Relaxed structures: Cmcm Hf3AlN(010) on P63/mcm Hf5Ge3(10-10)

3 cells of Hf3AlN(010) on 2 of Hf5Ge3(10-10), with [100] along [1-213]; the film is strained by +2.5% and −2.5% in the plane and +0.3% along its normal. The learned potential PET-MAD placed the film on the substrate, for up to three pairs of terminations. DFT then relaxed up to 6 Å on each side of the interface, with the rest of the substrate held and the rest of the film rigid, and the same atoms of each slab alone.

The interface (18 Al, 24 Ge, 94 Hf and 18 N atoms), relaxed in r2SCAN+rVV10:
154
Lattice="5.5015 7.9289 0 -5.5015 7.9289 0 0 0 43.2" pbc="T T F"
Ge -4.128 6.998 6.736
Ge 1.373 6.998 6.736
Ge -1.372 8.86 6.74
Ge 4.13 8.86 6.74
Hf -1.379 6.084 6.831
Hf 4.123 6.084 6.831
Hf -4.126 9.773 6.834
Hf 1.376 9.773 6.834
Hf -1.376 2.986 8.432
Hf 1.376 4.941 8.432
Hf -1.376 10.915 8.432
Hf 1.376 12.87 8.432
Hf -0.001 0 9.049
Hf -2.752 7.93 9.048
Hf -0.001 7.929 9.049
Hf 2.75 7.929 9.048
Ge 1.378 2.422 9.442
Ge -1.373 5.506 9.441
Ge 1.378 10.351 9.442
Ge -1.373 13.435 9.441
Ge -4.125 6.382 10.953
Ge 1.376 6.382 10.953
Ge -1.375 9.475 10.956
Ge 4.126 9.475 10.956
Hf -2.752 3.966 11.347
Hf -0.001 3.964 11.348
Hf 2.75 3.966 11.347
Hf -0.001 11.893 11.348
Hf -1.375 6.928 11.905
Hf 4.126 6.928 11.905
Hf -4.126 8.93 11.905
Hf 1.375 8.93 11.905
Hf -1.375 2.001 13.639
Ge 1.375 3.087 13.639
Ge -1.375 4.842 13.639
Hf 1.375 5.928 13.639
Hf -1.375 9.93 13.639
Ge 1.375 11.016 13.639
Ge -1.375 12.771 13.639
Hf 1.375 13.857 13.639
Hf -1.34 6.919 15.374
Hf 4.148 6.923 15.387
Hf -4.16 8.938 15.374
Hf 1.355 8.934 15.386
Hf -2.745 3.966 15.884
Hf 2.747 3.961 15.885
Hf 0.001 11.893 15.938
Hf 0.001 3.964 15.986
Ge -4.055 6.392 16.287
Ge 1.455 6.383 16.311
Ge -1.445 9.465 16.287
Ge 4.05 9.474 16.311
Ge 1.495 2.444 17.887
Ge -1.491 5.483 17.886
Ge 1.49 10.383 17.876
Ge -1.486 13.402 17.876
Hf 0.001 0.028 18.047
Hf 0.002 7.899 18.045
Hf -2.748 7.928 18.584
Hf 2.752 7.928 18.55
Hf -1.189 10.769 18.723
Hf 1.195 13.015 18.723
Hf -1.315 2.901 18.788
Hf 1.319 5.026 18.789
Hf -2.068 5.463 20.693
Hf -3.426 10.391 20.693
Hf 1.557 10.755 20.686
Hf -1.55 13.029 20.686
Hf -4.982 7.571 20.82
Hf -0.51 8.282 20.819
Hf 2.756 7.927 21.745
Hf -0.913 2.65 21.81
Hf 0.922 5.274 21.81
N -0.927 6.616 22.203
N -4.565 9.237 22.203
N 0.915 9.251 22.185
N -2.741 11.895 22.225
N 2.751 11.887 22.225
N -0.906 14.531 22.186
Hf -2.746 7.926 22.745
Hf -0.928 10.607 22.667
Hf 0.937 13.175 22.667
Hf 1.567 2.835 23.682
Hf -1.557 5.089 23.682
Hf 3.411 5.485 23.67
Hf 0.293 7.719 23.67
Hf 5.218 8.134 23.67
Hf 2.1 10.367 23.67
Al -3.678 6.588 25.037
Al -1.813 9.264 25.037
Al 0.005 11.89 25.03
Al -0.918 2.638 25.077
Al 0.928 5.286 25.077
Al 2.756 7.927 25.078
Hf -1.178 6.791 26.409
Hf -4.314 9.061 26.408
Hf 0.656 9.434 26.409
Hf -2.48 11.704 26.408
Hf 2.49 12.077 26.409
Hf -0.646 14.347 26.408
Hf 0.004 3.963 27.442
Hf 1.838 6.606 27.442
Hf 3.672 9.249 27.442
N -1.829 5.283 27.877
N -5.497 7.931 27.876
N 0.005 7.926 27.877
N -3.663 10.573 27.876
N 1.838 10.569 27.877
N -1.829 13.216 27.876
Hf -3.663 6.606 28.309
Hf -1.83 9.249 28.309
Hf 0.004 11.892 28.309
Hf 0.656 1.513 29.344
Hf -2.475 3.769 29.348
Hf 2.49 4.156 29.344
Hf -0.641 6.412 29.348
Hf 4.324 6.799 29.344
Hf 1.193 9.056 29.348
Al 0.008 3.963 30.742
Al 1.842 6.606 30.742
Al -2.743 7.925 30.694
Al 3.676 9.249 30.742
Al -0.909 10.568 30.694
Al 0.924 13.21 30.694
Hf -2.091 5.472 32.092
Hf -5.237 7.738 32.089
Hf -0.257 8.115 32.092
Hf -3.404 10.381 32.089
Hf 1.577 10.758 32.092
Hf -1.57 13.024 32.089
Hf -0.912 2.642 33.108
Hf 0.921 5.285 33.108
Hf 2.755 7.928 33.108
N 0.911 1.331 33.57
N -2.74 3.951 33.575
N 2.745 3.974 33.57
N -0.906 6.595 33.575
N 4.579 6.617 33.57
N 0.928 9.238 33.575
Hf -2.749 7.928 33.953
Hf -0.915 10.571 33.953
Hf 0.919 13.214 33.953
Hf 1.542 2.862 35.031
Hf -1.538 5.064 35.036
Hf 3.376 5.505 35.031
Hf 0.296 7.707 35.036
Hf 5.21 8.149 35.031
Hf 2.129 10.35 35.036
Al -3.669 6.608 36.27
Al -1.835 9.251 36.27
Al -0.001 11.894 36.27
Al -0.912 2.639 36.459
Al 0.922 5.282 36.459
Al 2.756 7.926 36.459

The strained slab of Cmcm Hf3AlN(010) alone (18 Al, 54 Hf and 18 N atoms), relaxed in r2SCAN+rVV10:
90
Lattice="5.5015 7.9289 0 -5.5015 7.9289 0 0 0 28.8" pbc="T T F"
Hf -2.265 5.591 6.617
Hf -5.052 7.614 6.616
Hf -0.431 8.233 6.617
Hf -3.218 10.257 6.616
Hf 1.402 10.877 6.617
Hf -1.384 12.9 6.616
Hf -0.907 2.637 7.441
Hf 0.927 5.28 7.441
Hf 2.761 7.923 7.441
N -0.936 6.614 7.954
N -4.546 9.233 7.954
N 0.898 9.257 7.954
N -2.712 11.876 7.954
N 2.731 11.9 7.954
N -0.878 14.519 7.954
Hf -2.741 7.924 8.549
Hf -0.907 10.567 8.549
Hf 0.927 13.21 8.549
Hf 1.533 2.868 9.43
Hf -1.512 5.05 9.43
Hf 3.367 5.511 9.43
Hf 0.321 7.693 9.43
Hf 5.2 8.154 9.43
Hf 2.155 10.336 9.43
Al -3.657 6.601 10.847
Al -1.823 9.244 10.847
Al 0.01 11.887 10.847
Al -0.907 2.638 10.85
Al 0.927 5.281 10.85
Al 2.761 7.924 10.85
Hf -1.173 6.787 12.177
Hf -4.308 9.057 12.175
Hf 0.661 9.431 12.177
Hf -2.475 11.7 12.175
Hf 2.495 12.073 12.177
Hf -0.641 14.343 12.175
Hf 0.01 3.96 13.21
Hf 1.843 6.603 13.21
Hf 3.677 9.246 13.21
N -1.824 5.28 13.645
N -5.492 7.927 13.644
N 0.01 7.923 13.645
N -3.658 10.57 13.644
N 1.844 10.566 13.645
N -1.824 13.213 13.644
Hf -3.658 6.603 14.077
Hf -1.824 9.246 14.077
Hf 0.01 11.889 14.077
Hf 0.661 1.51 15.112
Hf -2.47 3.766 15.116
Hf 2.495 4.153 15.112
Hf -0.636 6.409 15.116
Hf 4.329 6.796 15.112
Hf 1.198 9.052 15.116
Al 0.014 3.96 16.51
Al 1.848 6.603 16.51
Al -2.738 7.921 16.462
Al 3.682 9.246 16.51
Al -0.904 10.564 16.462
Al 0.93 13.207 16.462
Hf -2.085 5.468 17.86
Hf -5.232 7.734 17.857
Hf -0.252 8.111 17.86
Hf -3.398 10.377 17.857
Hf 1.582 10.754 17.86
Hf -1.564 13.02 17.857
Hf -0.907 2.638 18.876
Hf 0.927 5.281 18.876
Hf 2.761 7.924 18.876
N 0.917 1.327 19.338
N -2.734 3.948 19.343
N 2.751 3.97 19.338
N -0.9 6.591 19.343
N 4.585 6.614 19.338
N 0.933 9.234 19.343
Hf -2.743 7.925 19.721
Hf -0.909 10.568 19.721
Hf 0.924 13.211 19.721
Hf 1.548 2.859 20.798
Hf -1.533 5.06 20.803
Hf 3.382 5.502 20.798
Hf 0.301 7.703 20.803
Hf 5.216 8.145 20.798
Hf 2.135 10.346 20.803
Al -3.663 6.604 22.037
Al -1.829 9.247 22.037
Al 0.004 11.89 22.037
Al -0.906 2.636 22.226
Al 0.927 5.279 22.226
Al 2.761 7.922 22.226

The interface (18 Al, 24 Ge, 94 Hf and 18 N atoms), relaxed in r2SCAN+rVV10:
154
Lattice="5.5015 7.9289 0 -5.5015 7.9289 0 0 0 43.2" pbc="T T F"
Hf -1.372 2.806 6.837
Hf 1.371 5.124 6.841
Hf -1.372 10.735 6.837
Hf 1.371 13.053 6.841
Hf -2.753 7.926 7.271
Hf -0.001 7.928 7.274
Hf 2.748 7.926 7.271
Hf 5.5 7.928 7.274
Ge 1.379 2.437 7.375
Ge -1.377 5.49 7.366
Ge 1.379 10.366 7.375
Ge -1.377 13.419 7.366
Ge -4.132 6.416 9.225
Ge 1.37 6.416 9.225
Ge -1.38 9.439 9.225
Ge 4.121 9.439 9.225
Hf -0.003 3.962 9.473
Hf 2.748 3.966 9.472
Hf -0.003 11.891 9.473
Hf 2.748 11.895 9.472
Hf -1.381 6.893 10.078
Hf 4.12 6.893 10.078
Hf -4.13 8.961 10.084
Hf 1.372 8.961 10.084
Hf -1.375 2.001 11.832
Ge 1.375 3.087 11.832
Ge -1.375 4.842 11.832
Hf 1.375 5.928 11.832
Hf -1.375 9.93 11.832
Ge 1.375 11.016 11.832
Ge -1.375 12.771 11.832
Hf 1.375 13.857 11.832
Hf -1.375 6.928 13.566
Hf 4.126 6.928 13.566
Hf -4.126 8.93 13.566
Hf 1.375 8.93 13.566
Hf -2.751 3.964 14.129
Hf 0.004 3.956 14.135
Hf 2.751 3.964 14.132
Hf -0.004 11.902 14.135
Ge -4.122 6.392 14.516
Ge 1.397 6.391 14.501
Ge -1.396 9.467 14.5
Ge 4.123 9.466 14.516
Ge -1.38 5.507 16.033
Ge 1.381 10.351 16.034
Ge 1.391 2.408 16.076
Ge -1.391 13.45 16.076
Hf 0.001 0 16.447
Hf 0.001 7.929 16.351
Hf -2.758 7.912 16.462
Hf 2.759 7.947 16.463
Hf 1.355 4.955 16.948
Hf -1.355 10.903 16.948
Hf -1.371 2.979 16.99
Hf 1.371 12.879 16.99
Ge 1.241 7.078 18.606
Ge -1.239 8.781 18.605
Hf -1.431 5.837 18.721
Ge -4.241 7.05 18.746
Ge 4.244 8.809 18.746
Hf 1.433 10.021 18.721
Hf 4.071 5.878 18.832
Hf -4.068 9.981 18.832
Hf 1.012 5.166 20.514
Hf -1.009 10.694 20.513
Hf -1.24 2.933 20.562
Hf 1.245 12.925 20.561
Hf -2.522 7.825 20.746
Hf 2.526 8.034 20.746
Hf -5.499 7.929 21.425
Hf 1.792 2.582 21.833
Hf -1.787 13.277 21.833
N -0.006 3.957 22.098
N -3.708 6.596 22.075
N 1.789 6.566 22.135
N -1.784 9.292 22.134
N 3.713 9.263 22.076
N 0.011 11.902 22.098
Hf -1.806 5.307 22.474
Hf 1.811 10.551 22.474
Hf 0.002 7.929 22.558
Hf -0.675 2.433 23.559
Hf 1.146 5.1 23.58
Hf 3.035 7.755 23.602
Hf -3.03 8.103 23.601
Hf -1.14 10.759 23.58
Hf 0.68 13.426 23.559
Al -2.748 3.965 24.876
Al -0.921 6.6 24.906
Al 0.927 9.258 24.906
Al -5.499 7.93 24.979
Al -3.668 10.567 24.964
Al -1.828 13.221 24.964
Hf -0.264 4.151 26.309
Hf -3.399 6.42 26.308
Hf 1.57 6.794 26.309
Hf -1.565 9.063 26.308
Hf 3.404 9.437 26.309
Hf 0.269 11.707 26.308
Hf 0.919 1.323 27.343
Hf 2.753 3.966 27.343
Hf 4.586 6.609 27.343
N -0.915 2.643 27.778
N 0.919 5.286 27.778
N -2.749 7.933 27.777
N 2.753 7.929 27.778
N -0.915 10.576 27.777
N 0.919 13.219 27.777
Hf -2.749 3.966 28.21
Hf -0.915 6.609 28.21
Hf 0.919 9.252 28.21
Hf 0.273 3.772 29.248
Hf 2.107 6.415 29.248
Hf -3.931 6.802 29.245
Hf 3.941 9.058 29.248
Hf -2.097 9.445 29.245
Hf -0.263 12.088 29.245
Al -1.829 5.284 30.594
Al 0.005 7.927 30.594
Al -4.579 9.252 30.642
Al 1.839 10.57 30.594
Al -2.745 11.895 30.642
Al -0.911 14.538 30.642
Hf -1.176 2.832 31.992
Hf 0.658 5.475 31.992
Hf -2.489 7.74 31.989
Hf 2.491 8.118 31.992
Hf -0.655 10.383 31.989
Hf 1.179 13.026 31.989
Hf 0.002 0.001 33.008
Hf 3.67 5.287 33.008
Hf -3.666 10.573 33.008
N 0.009 3.954 33.476
N -3.676 6.62 33.471
N 1.843 6.597 33.476
N 3.676 9.24 33.476
N -1.842 9.263 33.471
N -0.008 11.906 33.471
Hf -1.834 5.288 33.854
Hf 0 7.931 33.854
Hf 1.833 10.574 33.854
Hf -0.624 2.423 34.936
Hf 1.21 5.066 34.936
Hf 3.044 7.709 34.936
Hf -3.045 8.151 34.931
Hf -1.211 10.794 34.931
Hf 0.623 13.437 34.931
Al -0.92 6.611 36.17
Al 0.913 9.254 36.17
Al 2.747 11.897 36.17
Al -5.499 7.928 36.359
Al -3.665 10.571 36.359
Al -1.831 13.214 36.359

The interface (18 Al, 24 Ge, 94 Hf and 18 N atoms), relaxed in r2SCAN+rVV10:
154
Lattice="5.5015 7.9289 0 -5.5015 7.9289 0 0 0 43.2" pbc="T T F"
Ge 1.372 2.413 6.662
Ge -1.379 5.519 6.665
Ge 1.372 10.342 6.662
Ge -1.378 13.448 6.665
Hf -2.753 7.936 7.085
Hf -0.004 7.928 7.084
Hf 2.749 7.936 7.085
Hf 5.498 7.928 7.084
Hf -1.378 2.96 7.588
Hf 1.369 4.976 7.577
Hf -1.378 10.889 7.588
Hf 1.369 12.904 7.577
Hf 1.376 1.995 9.394
Hf -1.377 5.937 9.395
Ge -4.126 7.018 9.368
Ge 1.376 7.018 9.368
Ge -1.376 8.84 9.371
Ge 4.126 8.84 9.371
Hf 1.376 9.924 9.394
Hf -1.377 13.866 9.395
Hf -1.375 2.974 11.115
Hf 1.375 4.958 11.116
Hf -1.375 10.903 11.115
Hf 1.375 12.886 11.116
Hf 0 0 11.676
Hf -2.751 7.929 11.676
Hf 0 7.929 11.676
Hf 2.751 7.929 11.676
Ge 1.375 2.421 12.061
Ge -1.375 5.508 12.061
Ge 1.375 10.35 12.061
Ge -1.375 13.437 12.061
Ge -4.126 6.386 13.581
Ge 1.375 6.386 13.581
Ge -1.375 9.472 13.581
Ge 4.126 9.472 13.581
Hf -2.751 3.964 13.965
Hf 0 3.965 13.965
Hf 2.751 3.964 13.965
Hf 0 11.893 13.965
Hf -1.364 6.932 14.538
Hf 4.144 6.952 14.531
Hf -4.138 8.927 14.539
Hf 1.357 8.906 14.531
Hf -4.108 5.926 16.197
Hf -1.393 9.933 16.197
Ge 1.327 10.986 16.229
Ge -1.327 12.802 16.228
Ge 1.262 3.112 16.261
Ge -1.262 4.818 16.261
Hf 1.401 6.045 16.352
Hf 4.101 9.813 16.352
Hf -1.418 6.95 17.929
Hf -4.082 8.908 17.929
Hf 4.185 6.886 18.084
Hf 1.317 8.973 18.085
Hf -2.692 3.899 18.349
Hf 2.693 4.031 18.349
Hf 0 11.894 18.598
Ge -4.057 6.328 18.795
Ge -1.444 9.531 18.795
Hf 0.001 3.965 18.925
Ge 1.487 6.478 19.231
Ge 4.016 9.381 19.23
Hf -2.269 5.582 20.835
Hf -5.134 7.729 20.826
Hf -0.366 8.131 20.827
Hf -3.231 10.278 20.835
Hf 1.548 10.752 20.871
Hf -1.547 13.037 20.871
Hf 2.751 7.93 21.531
Hf -0.906 2.705 21.735
Hf 0.907 5.226 21.736
N 0.928 1.341 22.281
N -2.772 4.002 22.291
N -0.927 6.589 22.281
N 4.618 6.655 22.256
N 0.885 9.204 22.256
N -2.729 11.858 22.291
Hf -0.904 10.567 22.844
Hf 0.905 13.222 22.844
Hf -2.75 7.93 22.87
Hf 1.54 2.861 23.749
Hf -1.539 5.069 23.749
Hf 3.358 5.533 23.729
Hf 0.328 7.682 23.726
Hf 5.175 8.178 23.726
Hf 2.145 10.327 23.729
Al -3.674 6.611 25.143
Al -1.827 9.249 25.143
Al 0.001 11.894 25.138
Al -0.924 2.647 25.169
Al 0.925 5.284 25.169
Al 2.751 7.93 25.184
Hf -1.183 6.794 26.486
Hf -4.318 9.064 26.485
Hf 0.651 9.437 26.486
Hf -2.484 11.707 26.485
Hf 2.485 12.08 26.486
Hf -0.65 14.35 26.485
Hf 0 3.967 27.519
Hf 1.834 6.61 27.519
Hf 3.667 9.253 27.519
N 0 0.005 27.953
N 1.834 2.648 27.953
N -1.834 5.287 27.954
N 3.668 5.291 27.953
N 0 7.93 27.954
N 1.834 10.573 27.954
Hf -3.668 6.609 28.387
Hf -1.834 9.252 28.387
Hf 0 11.895 28.387
Hf 0.651 1.517 29.421
Hf -2.479 3.773 29.425
Hf 2.485 4.16 29.421
Hf -0.646 6.416 29.425
Hf 4.319 6.803 29.421
Hf 1.188 9.059 29.425
Al 0.004 3.967 30.819
Al 1.838 6.61 30.819
Al -2.748 7.928 30.771
Al 3.672 9.253 30.819
Al -0.914 10.571 30.771
Al 0.92 13.214 30.771
Hf -2.095 5.475 32.169
Hf -5.242 7.741 32.166
Hf -0.261 8.118 32.169
Hf -3.408 10.384 32.166
Hf 1.572 10.761 32.169
Hf -1.574 13.027 32.166
Hf -0.917 2.645 33.185
Hf 0.917 5.288 33.185
Hf 2.751 7.931 33.185
N 0.907 1.334 33.648
N 2.741 3.977 33.648
N 4.575 6.62 33.648
N -2.744 3.955 33.652
N -0.91 6.598 33.652
N 0.924 9.241 33.652
Hf -2.753 7.932 34.031
Hf -0.919 10.575 34.031
Hf 0.915 13.218 34.031
Hf 1.538 2.866 35.108
Hf -1.543 5.067 35.113
Hf 3.372 5.509 35.108
Hf 0.291 7.71 35.113
Hf 5.206 8.152 35.108
Hf 2.125 10.353 35.113
Al -3.673 6.611 36.347
Al -1.839 9.254 36.347
Al -0.005 11.897 36.347
Al -0.916 2.643 36.536
Al 0.918 5.286 36.536
Al 2.751 7.929 36.536
